Relaxed structures from a DFT study of an O vacancy near the interface of amorphous Al2O3 on amorphous In3GaZn2O8

They can include metastable forms and reference structures, such as a clean host or a free molecule. Learned potentials proposed many of the starting structures, and made any amorphous part.

A reaction's end (Al52Ga10HIn30O157Zn20, charge +1), relaxed in r2SCAN:
270
Lattice="11 0 0 0 11 0 0 0 26.1985" pbc="T T T"
O 0.584 10.139 0.061
In 8.304 3.561 0.242
O 7.38 9.45 0.315
O 5.526 7.065 0.55
In 2.61 3.647 0.618
O 9.311 5.47 0.626
Zn 3.56 0.343 0.779
Zn 6.884 0.191 0.888
O 1.281 7.726 0.988
In 9.326 8.948 0.982
O 5.931 3.163 1.134
Ga 5.72 5.194 1.054
In 3.496 7.417 1.102
O 3.845 5.173 1.441
Zn 0.045 2.446 1.597
In 0.285 5.954 1.583
O 9.165 2.528 1.727
O 3.241 9.659 1.714
O 3.285 2.025 1.945
Zn 1.288 9.735 1.932
O 1.03 3.986 2.33
O 5.785 0.106 2.488
O 0.824 0.813 2.519
O 9.521 7.378 2.487
O 8.857 10.489 2.463
O 6.613 5.602 2.689
Zn 8.515 5.727 2.676
In 5.33 2.132 2.815
O 3.947 7.25 3.153
Zn 4.088 5.163 3.429
Ga 10.29 0.062 3.466
Ga 2.299 1.52 3.484
In 4.298 9.468 3.548
Zn 8.841 2.773 3.588
O 0.265 9.443 3.623
O 0.673 6.529 3.66
O 7.163 1.947 3.936
O 9.477 4.555 3.984
O 6.179 8.885 4.138
O 4.734 3.536 4.222
Ga 10.234 7.718 4.173
In 7.275 10.674 4.153
O 3.479 0.335 4.29
In 0.675 4.413 4.385
Zn 2.393 7.123 4.389
O 10.023 1.491 4.549
In 6.452 6.867 4.566
O 1.779 2.568 4.904
O 2.68 5.276 4.868
O 8.557 7.14 5.07
O 3.005 8.733 5.246
Zn 1.227 9.503 5.359
O 8.871 10.159 5.544
In 6.331 2.85 5.647
O 6.867 4.981 5.665
O 10.888 8.11 5.918
O 6.323 0.45 5.962
Zn 4.293 0.48 6.045
In 8.964 5.026 6.071
In 3.191 3.889 6.23
O 0.101 4.858 6.334
O 5.183 6.929 6.264
In 9.215 1.039 6.457
Zn 1.236 1.572 6.554
O 4.532 2.349 6.619
O 8.162 2.944 6.724
In 8.899 8.426 6.879
O 1.2 10.65 6.861
Zn 0.402 6.578 7.112
In 3.935 8.258 7.157
Zn 5.895 5.485 7.32
O 10.65 2.002 7.498
O 4.302 10.309 7.632
O 2.155 2.838 7.748
O 9.392 6.444 7.681
O 1.822 7.756 7.879
O 7.179 8.748 8.015
In 6.442 10.766 7.999
O 4.209 4.714 8.079
Ga 0.963 9.464 8.218
O 8.386 0.544 8.351
In 4.024 2.543 8.72
In 7.816 2.77 8.837
O 10.202 9.155 8.788
O 5.979 1.72 8.898
O 6.863 4.822 8.906
In 0.404 3.023 9.103
Zn 8.663 5.601 9.271
O 4.396 8.043 9.27
O 9.47 3.849 9.698
Zn 2.315 7.5 9.829
O 1.829 9.659 9.845
In 3.962 10.123 9.883
O 3.267 1.095 10.032
In 6.591 8.196 9.965
In 9.292 0.064 10.147
In 4.868 5.198 10.063
O 6.084 10.245 10.197
Ga 10.188 8.048 10.343
O 10.866 1.347 10.377
O 1.868 3.726 10.39
O 8.53 7.206 10.422
O 0.56 6.899 10.613
Zn 1.497 0.431 10.684
O 4.666 3.246 10.725
Zn 5.994 1.619 10.915
O 7.983 1.658 10.852
O 3.234 6.296 11.064
O 6.042 6.498 11.17
O 9.877 9.519 11.51
Ga 3.03 2.722 11.565
In 9.256 2.941 11.839
In 1.458 5.293 11.837
O 3.731 9.545 12.013
Zn 7.901 6.367 12.143
O 2.102 1.282 12.341
In 4.495 7.489 12.296
O 10.859 4.012 12.413
O 7.953 4.508 12.574
O 6.254 8.602 12.643
O 5.306 1.255 12.68
Zn 5.511 10.371 12.785
O 2.902 4.049 12.853
O 10.01 1.415 13.305
Ga 9.92 8.976 13.29
O 8.7 7.572 13.49
Ga 0.83 1.453 13.613
In 2.45 9.49 13.644
O 0.622 8.387 13.722
O 0.936 5.657 14.031
O 3.402 7.551 14.005
Al 10.954 4.233 14.139
Ga 5.875 2.079 14.195
O 5.676 3.924 14.243
Al 7.535 4.222 14.268
Zn 3.844 4.521 14.348
O 7.685 2.422 14.481
In 7.123 8.517 14.557
O 1.286 10.954 14.587
O 6.334 10.46 14.664
O 0.896 2.887 14.763
O 9.4 9.938 14.81
Al 0.747 7.097 14.935
O 9.428 4.522 14.982
In 9.137 1.099 15.218
O 7.266 5.716 15.339
O 3.046 9.405 15.732
O 10.201 7.262 15.843
Al 3.627 7.653 15.845
O 5.222 1.591 15.921
O 4.029 5.776 15.897
Al 8.962 5.978 15.926
O 5.605 7.691 15.933
O 1.904 6.911 16.229
Al 6.13 0.084 16.272
O 2.968 3.539 16.312
Al 9.751 8.964 16.286
Al 1.787 10.534 16.272
Al 5.756 5.856 16.374
Al 1.192 2.663 16.523
O 8.067 8.478 16.61
O 10.358 2.088 16.74
Al 2.353 5.213 16.687
O 7.808 0.42 16.796
O 2.011 1.151 16.896
Al 4.513 2.886 16.951
O 0.255 9.724 16.96
O 0.601 4.34 17.085
O 5.718 4.194 17.233
O 5.482 9.873 17.384
Al 9.761 3.614 17.45
O 8.873 5.189 17.512
Al 6.52 8.296 17.463
O 8.027 2.915 17.865
O 3.829 7.781 17.851
O 6.608 6.422 17.961
Al 7.258 4.492 18.115
O 2.551 10.273 18.237
Al 7.894 1.253 18.346
Al 4.06 9.438 18.314
O 4.163 2.038 18.447
O 2.509 5.343 18.443
Al 2.5 1.154 18.711
Al 0.801 9.645 18.694
O 1.391 2.605 18.822
Al 2.673 7.003 18.924
Al 1.082 4.415 19.096
O 6.44 0.635 19.176
O 1.298 8.035 19.237
O 6.808 8.581 19.22
O 10.162 3.555 19.274
O 10.133 9.137 19.338
O 9.299 0.941 19.393
O 0.755 0.25 19.577
Al 10.857 1.903 19.558
O 0.024 5.795 19.572
Al 7.195 6.858 19.669
Al 5.023 1.564 19.944
O 7.503 4.774 19.888
Al 10.629 7.489 19.979
Al 9.414 5.099 20.08
O 8.889 6.866 20.093
O 4.505 9.41 20.113
Al 6.356 10.034 20.247
Al 9.469 10.424 20.296
O 3.313 0.901 20.421
O 3.425 6.816 20.505
O 5.908 6.427 20.834
O 5.88 2.87 20.917
O 1.858 4.322 20.867
O 7.938 10.268 21.059
Al 4.801 7.804 21.221
O 0.411 1.961 21.311
Al 6.09 4.683 21.27
Al 0.95 0.253 21.448
O 5.533 0.388 21.41
Al 3.767 10.489 21.503
Al 2.936 5.525 21.584
O 2.036 9.863 21.569
O 0.009 7.519 21.749
O 9.735 4.808 21.84
O 10.407 10.486 21.776
O 6.147 8.793 21.905
Al 1.381 3.155 22.086
Al 6.422 1.737 22.227
O 4.347 4.597 22.161
Al 1.69 8.203 22.381
O 3.63 8.332 22.533
Al 7.514 9.549 22.599
O 8.124 2.139 22.703
Al 0.119 5.858 22.705
O 1.906 6.388 22.729
H 9.452 8.189 22.736
O 7.127 4.767 22.791
Al 8.678 3.865 22.897
O 2.776 2.44 22.96
O 0.711 4.135 23.334
O 9.026 8.884 23.294
O 3.942 10.912 23.345
O 1.016 0.439 23.5
Al 4.147 3.432 23.484
Al 10.523 10.053 23.471
O 7.039 10.958 23.642
O 5.568 2.36 23.658
Al 2.658 0.945 23.902
O 0.768 8.81 23.895
O 5.047 6.414 23.981
Al 4.198 7.88 24.122
Al 8.321 1.164 24.236
Al 6.561 5.702 24.207
O 10.369 6.076 24.315
Al 5.379 10.745 24.381
O 9.285 3.654 24.535
O 9.786 0.269 24.591
O 5.442 9.025 24.717
Al 0.017 4.13 24.944
O 7.611 6.986 24.916
Al 0.512 0.753 25.35
O 4.041 3.428 25.257
O 2.961 8.11 25.326
O 6.578 4.543 25.549
Al 9.284 6.727 25.485
O 2.35 0.985 25.598
O 7.446 1.76 25.644
Al 5.67 2.564 25.586
Al 1.279 8.6 25.581
O 5.16 0.732 25.837
O 0.235 2.456 25.817
Al 6.521 8.138 25.808
O 1.148 4.947 26.062

A reaction's end (Al52Ga10HIn30O157Zn20, charge +1), relaxed in r2SCAN:
270
Lattice="11 0 0 0 11 0 0 0 26.1985" pbc="T T T"
O 0.333 10.06 0.177
In 8.312 3.544 0.297
O 7.525 9.47 0.269
In 2.582 3.7 0.639
O 5.557 7.123 0.591
Zn 3.591 0.336 0.795
Zn 6.909 0.23 0.855
O 9.302 5.228 0.946
O 1.235 7.711 0.984
O 5.941 3.18 1.15
Ga 5.739 5.229 1.06
In 3.485 7.425 1.1
In 9.374 9.153 1.136
O 3.852 5.208 1.417
In 0.193 5.931 1.491
Zn 0.026 2.419 1.613
O 9.15 2.297 1.691
O 3.224 9.652 1.732
O 3.278 2.022 1.92
Zn 1.307 9.783 1.986
O 1.047 3.95 2.296
O 5.805 0.108 2.445
O 9.476 7.502 2.382
O 0.831 0.791 2.575
O 8.836 10.574 2.575
O 6.562 5.636 2.734
Zn 8.487 5.729 2.654
In 5.322 2.129 2.81
O 3.909 7.261 3.149
Zn 4.103 5.188 3.425
Ga 2.317 1.542 3.484
Zn 8.839 2.763 3.519
Ga 10.291 0.094 3.585
O 0.601 6.513 3.592
O 0.23 9.443 3.624
In 4.274 9.459 3.567
O 7.15 1.968 3.943
O 9.449 4.535 3.994
Ga 10.204 7.723 4.114
O 4.716 3.543 4.206
O 6.156 8.912 4.169
In 7.245 10.706 4.17
O 3.53 0.368 4.274
In 0.647 4.41 4.345
Zn 2.325 7.119 4.342
O 10.037 1.566 4.6
In 6.441 6.883 4.567
O 2.649 5.283 4.834
O 1.779 2.578 4.901
O 8.555 7.156 5.001
O 2.957 8.727 5.221
Zn 1.188 9.49 5.379
O 8.901 10.199 5.521
In 6.316 2.891 5.637
O 6.864 5.008 5.674
O 10.868 8.089 5.882
O 6.337 0.479 5.982
Zn 4.301 0.508 6.051
In 8.965 5.006 6.062
In 3.155 3.91 6.223
O 5.143 6.925 6.241
O 0.109 4.858 6.312
In 9.179 1.074 6.477
Zn 1.201 1.593 6.547
O 4.521 2.379 6.612
O 8.133 2.966 6.744
In 8.905 8.434 6.843
O 1.175 10.663 6.857
Zn 0.393 6.576 7.09
In 3.905 8.263 7.133
Zn 5.872 5.499 7.316
O 10.63 2.017 7.515
O 9.371 6.443 7.649
O 4.293 10.309 7.61
O 2.136 2.847 7.745
O 1.799 7.769 7.864
O 7.171 8.741 7.958
In 6.433 10.764 8.005
O 4.184 4.727 8.072
Ga 0.949 9.48 8.222
O 8.371 0.548 8.365
In 4.006 2.55 8.713
O 10.188 9.155 8.774
O 5.958 1.719 8.91
In 7.787 2.783 8.852
O 6.84 4.838 8.905
In 0.39 3.031 9.116
O 4.385 8.035 9.236
Zn 8.653 5.606 9.251
O 9.45 3.857 9.701
Zn 2.295 7.508 9.816
O 1.823 9.656 9.843
In 6.579 8.167 9.903
In 3.962 10.114 9.877
O 3.266 1.082 10.009
In 4.837 5.21 10.055
In 9.277 0.075 10.163
O 6.088 10.209 10.174
Ga 10.171 8.055 10.333
O 10.863 1.344 10.377
O 1.86 3.747 10.386
O 8.515 7.208 10.402
O 0.541 6.902 10.599
Zn 1.502 0.44 10.675
O 4.646 3.256 10.721
Zn 5.969 1.641 10.923
O 7.964 1.668 10.861
O 3.218 6.317 11.057
O 6.028 6.507 11.151
O 9.868 9.519 11.507
Ga 3.013 2.754 11.572
In 1.442 5.316 11.839
In 9.235 2.949 11.852
O 3.732 9.542 12.008
Zn 7.883 6.385 12.136
O 2.103 1.303 12.327
In 4.496 7.488 12.299
O 10.858 4.001 12.403
O 7.942 4.523 12.574
O 5.308 1.242 12.683
O 6.249 8.587 12.672
Zn 5.517 10.358 12.796
O 2.902 4.085 12.851
O 10.007 1.404 13.297
Ga 9.919 8.972 13.29
O 8.701 7.571 13.486
Ga 0.827 1.45 13.6
In 2.456 9.479 13.647
O 0.622 8.391 13.728
O 0.911 5.67 14.009
O 3.403 7.54 14.008
Al 10.95 4.232 14.128
Ga 5.88 2.066 14.2
O 5.675 3.911 14.241
Al 7.529 4.223 14.267
Zn 3.847 4.515 14.359
O 7.691 2.42 14.466
In 7.128 8.51 14.575
O 1.309 10.963 14.579
O 0.906 2.891 14.742
O 6.34 10.458 14.67
O 9.4 9.93 14.814
Al 0.745 7.096 14.939
O 9.428 4.516 14.975
In 9.132 1.086 15.213
O 7.269 5.712 15.344
O 3.049 9.394 15.732
O 10.199 7.256 15.85
O 5.228 1.581 15.924
O 4.038 5.77 15.907
Al 8.967 5.964 15.931
Al 3.631 7.643 15.852
O 5.61 7.687 15.945
O 1.908 6.89 16.223
Al 6.13 0.072 16.282
O 2.981 3.53 16.299
Al 9.754 8.96 16.296
Al 1.798 10.535 16.27
Al 5.763 5.855 16.386
Al 1.199 2.654 16.496
O 8.069 8.478 16.622
O 10.365 2.076 16.715
Al 2.365 5.2 16.698
O 7.81 0.409 16.797
O 2.017 1.152 16.9
O 0.264 9.727 16.947
Al 4.522 2.878 16.953
O 0.621 4.316 17.086
O 5.725 4.186 17.232
Al 9.765 3.586 17.45
O 5.485 9.862 17.398
O 8.878 5.163 17.512
Al 6.526 8.287 17.482
O 8.027 2.894 17.867
O 3.84 7.766 17.864
O 6.616 6.414 17.971
Al 7.26 4.474 18.119
O 2.564 10.271 18.235
Al 4.066 9.423 18.332
Al 7.897 1.233 18.352
O 4.179 2.034 18.45
O 2.529 5.319 18.455
Al 2.515 1.147 18.717
Al 0.809 9.632 18.68
O 1.404 2.585 18.858
Al 2.689 6.981 18.942
Al 1.093 4.39 19.096
O 6.45 0.615 19.189
O 1.308 8.016 19.183
O 6.812 8.567 19.244
O 10.162 3.518 19.26
O 10.134 9.107 19.304
O 9.303 0.903 19.39
O 0.022 5.764 19.522
O 0.757 0.22 19.586
Al 10.861 1.873 19.568
Al 7.203 6.839 19.687
O 7.497 4.761 19.889
Al 10.652 7.462 19.947
Al 5.037 1.554 19.951
Al 9.418 5.07 20.053
O 8.904 6.841 20.088
O 4.51 9.39 20.134
Al 6.36 10.017 20.279
Al 9.456 10.373 20.279
O 3.327 0.892 20.416
O 3.415 6.807 20.541
O 5.888 2.855 20.936
O 1.837 4.328 20.906
O 5.908 6.412 20.856
O 7.945 10.236 21.087
O 0.401 1.925 21.321
Al 6.101 4.664 21.291
Al 4.807 7.794 21.253
O 5.535 0.376 21.414
Al 0.924 0.212 21.46
Al 3.767 10.488 21.503
Al 2.945 5.512 21.63
O 2.042 9.849 21.593
O 0.149 7.464 21.665
O 9.758 4.743 21.789
O 10.386 10.424 21.761
O 6.152 8.781 21.952
Al 1.368 3.12 22.096
O 4.347 4.565 22.193
Al 6.429 1.715 22.251
Al 1.707 8.166 22.39
Al 0.158 5.815 22.622
O 3.634 8.324 22.563
Al 7.534 9.534 22.644
O 8.125 2.166 22.707
O 7.143 4.789 22.814
O 1.944 6.353 22.811
Al 8.703 3.888 22.917
O 2.74 2.389 23.004
O 0.693 4.104 23.338
O 3.938 10.906 23.337
O 0.963 0.4 23.487
Al 4.117 3.388 23.503
O 8.972 8.909 23.473
Al 10.457 10.017 23.451
O 7.019 0.009 23.622
O 5.562 2.359 23.677
Al 2.608 0.861 23.913
O 0.711 8.782 23.934
O 5.001 6.409 24.041
O 10.228 6.121 24.092
Al 8.322 1.209 24.236
Al 6.535 5.714 24.223
Al 4.199 7.904 24.16
Al 9.227 7.439 24.441
Al 5.372 10.776 24.372
O 9.768 0.284 24.598
O 9.304 3.587 24.563
O 7.551 7.072 24.821
O 5.437 9.067 24.775
Al 0.022 4.032 24.947
O 3.996 3.372 25.283
Al 0.453 0.686 25.361
O 2.947 8.164 25.354
O 2.284 0.668 25.6
Al 5.663 2.579 25.604
O 6.569 4.571 25.571
Al 1.25 8.596 25.613
O 7.43 1.771 25.651
O 5.155 0.743 25.842
O 0.344 2.408 25.828
Al 6.547 8.178 25.831
H 9.874 8.015 25.87
O 1.103 4.962 26.004

A reaction's end (Al52Ga10HIn30O157Zn20, charge +1), relaxed in r2SCAN:
270
Lattice="11 0 0 0 11 0 0 0 26.1985" pbc="T T T"
O 0.567 10.107 0.095
In 8.279 3.538 0.293
O 7.401 9.511 0.303
In 2.568 3.682 0.641
O 5.518 7.1 0.582
Zn 3.6 0.328 0.773
O 1.223 7.661 0.945
In 9.333 8.86 0.936
Ga 5.714 5.215 1.046
O 9.268 5.183 0.998
Zn 7.351 0.284 1.134
O 5.938 3.17 1.134
In 3.46 7.404 1.107
O 3.821 5.189 1.422
In 0.143 5.922 1.534
Zn 10.948 2.373 1.646
O 9.051 2.203 1.685
O 3.22 9.648 1.716
O 3.276 2.014 1.933
Zn 1.282 9.761 1.953
O 1.003 3.926 2.247
O 8.843 10.445 2.43
O 5.87 0.102 2.46
O 0.814 0.774 2.548
O 9.429 7.404 2.466
Zn 8.434 5.679 2.702
In 5.328 2.101 2.795
O 6.501 5.607 2.753
O 3.898 7.249 3.149
Zn 4.14 5.168 3.426
Ga 10.252 0.024 3.478
Ga 2.303 1.507 3.472
Zn 8.832 2.73 3.534
O 0.608 6.488 3.611
O 0.228 9.408 3.611
In 4.262 9.436 3.554
O 7.151 1.942 3.955
O 9.454 4.485 4.01
Ga 10.19 7.695 4.141
O 4.717 3.506 4.205
O 6.127 8.883 4.201
In 7.221 10.664 4.199
O 3.505 0.333 4.275
In 0.654 4.392 4.34
Zn 2.332 7.095 4.356
O 10.003 1.463 4.547
In 6.433 6.862 4.597
O 2.66 5.252 4.819
O 1.756 2.554 4.883
O 8.539 7.112 5.059
O 2.949 8.707 5.23
Zn 1.179 9.481 5.359
O 8.856 10.145 5.525
In 6.306 2.862 5.638
O 6.856 4.978 5.689
O 10.859 8.078 5.894
Zn 4.283 0.483 6.048
O 6.316 0.46 5.993
In 8.964 4.979 6.078
In 3.152 3.886 6.216
O 0.114 4.844 6.31
O 5.128 6.894 6.263
In 9.182 1.032 6.455
Zn 1.2 1.567 6.535
O 4.508 2.355 6.615
O 8.135 2.932 6.735
O 1.159 10.642 6.85
In 8.891 8.399 6.866
Zn 0.393 6.559 7.095
In 3.897 8.249 7.138
Zn 5.866 5.469 7.329
O 10.62 2.007 7.484
O 4.282 10.295 7.619
O 2.129 2.824 7.737
O 9.382 6.415 7.673
O 1.796 7.751 7.871
O 7.16 8.724 7.979
In 6.425 10.75 8.009
O 4.177 4.703 8.084
Ga 0.943 9.46 8.215
O 8.37 0.529 8.355
In 4.002 2.538 8.713
In 7.792 2.759 8.84
O 10.182 9.14 8.777
O 5.956 1.707 8.909
O 6.838 4.815 8.917
In 0.387 3.015 9.094
Zn 8.646 5.588 9.268
O 4.375 8.028 9.251
O 9.451 3.837 9.697
Zn 2.296 7.498 9.821
O 1.815 9.65 9.839
In 6.571 8.162 9.923
In 3.952 10.11 9.875
O 3.259 1.079 10.016
In 4.84 5.196 10.063
In 9.275 0.06 10.153
O 6.078 10.207 10.184
Ga 10.169 8.041 10.335
O 10.856 1.336 10.364
O 1.851 3.729 10.382
O 8.512 7.197 10.411
O 0.543 6.896 10.608
Zn 1.492 0.43 10.672
O 4.644 3.244 10.726
Zn 5.971 1.634 10.921
O 7.965 1.653 10.858
O 3.217 6.303 11.064
O 6.023 6.497 11.164
O 9.866 9.512 11.505
Ga 3.009 2.737 11.564
In 9.239 2.944 11.839
In 1.442 5.301 11.831
O 3.728 9.545 12.009
Zn 7.883 6.379 12.143
O 2.094 1.29 12.327
In 4.487 7.49 12.298
O 10.851 4.006 12.405
O 7.946 4.517 12.574
O 5.306 1.245 12.685
O 6.245 8.588 12.669
Zn 5.518 10.362 12.787
O 2.893 4.065 12.852
O 10.006 1.411 13.298
Ga 9.92 8.974 13.289
O 8.702 7.571 13.491
Ga 0.825 1.459 13.601
In 2.454 9.496 13.647
O 0.625 8.4 13.73
O 0.918 5.672 14.014
O 3.398 7.554 14.01
Al 10.946 4.242 14.128
Ga 5.881 2.075 14.197
O 5.676 3.92 14.242
Al 7.534 4.227 14.269
Zn 3.847 4.52 14.348
O 7.69 2.426 14.477
In 7.131 8.521 14.568
O 1.308 10.977 14.587
O 0.898 2.899 14.747
O 6.349 10.471 14.666
O 9.403 9.938 14.809
Al 0.752 7.103 14.937
O 9.427 4.528 14.978
In 9.136 1.096 15.213
O 7.269 5.72 15.343
O 3.051 9.411 15.733
O 10.207 7.267 15.85
Al 3.634 7.658 15.848
O 5.23 1.593 15.925
O 4.04 5.78 15.9
Al 8.967 5.98 15.929
O 5.612 7.698 15.939
O 1.912 6.903 16.227
Al 6.14 0.088 16.277
O 2.979 3.54 16.303
Al 9.76 8.972 16.291
Al 1.801 10.553 16.273
Al 5.764 5.866 16.381
Al 1.194 2.668 16.498
O 8.075 8.486 16.616
O 10.363 2.092 16.727
Al 2.373 5.212 16.694
O 7.818 0.423 16.799
O 2.011 1.17 16.911
O 0.265 9.748 16.947
Al 4.524 2.889 16.953
O 0.616 4.33 17.095
O 5.724 4.2 17.235
O 5.49 9.878 17.387
Al 9.761 3.603 17.459
O 8.878 5.182 17.512
Al 6.529 8.304 17.472
O 8.028 2.913 17.875
O 3.845 7.786 17.856
O 6.617 6.429 17.966
Al 7.26 4.494 18.119
O 2.57 10.29 18.237
Al 4.073 9.444 18.324
Al 7.905 1.249 18.353
O 4.183 2.047 18.455
O 2.525 5.338 18.454
Al 2.513 1.169 18.727
Al 0.813 9.662 18.679
O 1.409 2.615 18.873
Al 2.681 7.006 18.919
Al 1.078 4.417 19.083
O 6.458 0.63 19.184
O 1.297 8.034 19.157
O 6.815 8.591 19.231
O 10.16 3.545 19.281
O 10.139 9.142 19.305
O 9.309 0.931 19.4
O 0.008 5.79 19.519
O 0.772 0.253 19.586
Al 10.868 1.898 19.579
Al 7.202 6.868 19.678
O 7.507 4.784 19.892
Al 10.649 7.492 19.927
Al 5.05 1.573 19.953
Al 9.407 5.107 20.058
O 8.902 6.877 20.08
O 4.517 9.416 20.125
Al 6.372 10.037 20.275
Al 9.468 10.403 20.289
O 3.328 0.924 20.43
O 3.401 6.841 20.521
O 5.902 6.431 20.832
O 5.912 2.872 20.934
O 1.792 4.387 20.919
O 7.957 10.248 21.092
Al 4.806 7.817 21.229
O 0.412 1.951 21.33
Al 6.1 4.689 21.284
O 5.548 0.4 21.407
Al 0.959 0.237 21.467
Al 3.783 10.513 21.501
Al 2.952 5.542 21.606
O 0.168 7.473 21.642
O 2.063 9.856 21.563
O 9.73 4.838 21.834
O 10.417 10.45 21.758
O 6.155 8.791 21.924
Al 1.377 3.152 22.097
O 4.352 4.591 22.144
Al 6.427 1.738 22.265
Al 1.728 8.19 22.373
Al 0.185 5.834 22.549
O 3.639 8.314 22.552
Al 7.534 9.524 22.637
O 8.137 2.164 22.749
O 7.137 4.804 22.81
O 1.948 6.356 22.811
Al 8.681 3.893 22.924
O 2.768 2.477 22.997
O 0.644 4.121 23.341
O 3.959 10.926 23.324
Al 10.479 10.015 23.435
O 1.039 0.435 23.472
Al 4.148 3.474 23.514
O 8.989 8.923 23.456
O 7.006 10.985 23.622
O 5.571 2.415 23.675
Al 2.679 0.947 23.901
O 0.758 8.808 23.901
O 4.994 6.362 24.017
Al 4.194 7.858 24.142
Al 8.306 1.126 24.246
Al 6.555 5.736 24.233
O 10.378 6.394 24.157
Al 5.37 10.75 24.409
O 9.81 0.279 24.569
O 9.301 3.764 24.57
Al 9.207 7.657 24.682
O 5.403 9.034 24.741
O 7.538 7.119 24.821
H 0.019 6.143 24.864
Al 0.035 3.824 24.953
Al 0.534 0.658 25.333
O 4.006 3.439 25.289
O 2.953 8.107 25.339
O 2.345 0.9 25.587
O 7.45 1.762 25.641
Al 5.643 2.522 25.609
O 6.595 4.616 25.591
Al 1.289 8.614 25.594
O 5.102 0.771 25.801
O 0.242 2.328 25.862
O 0.977 4.953 25.939
Al 6.485 8.207 25.861
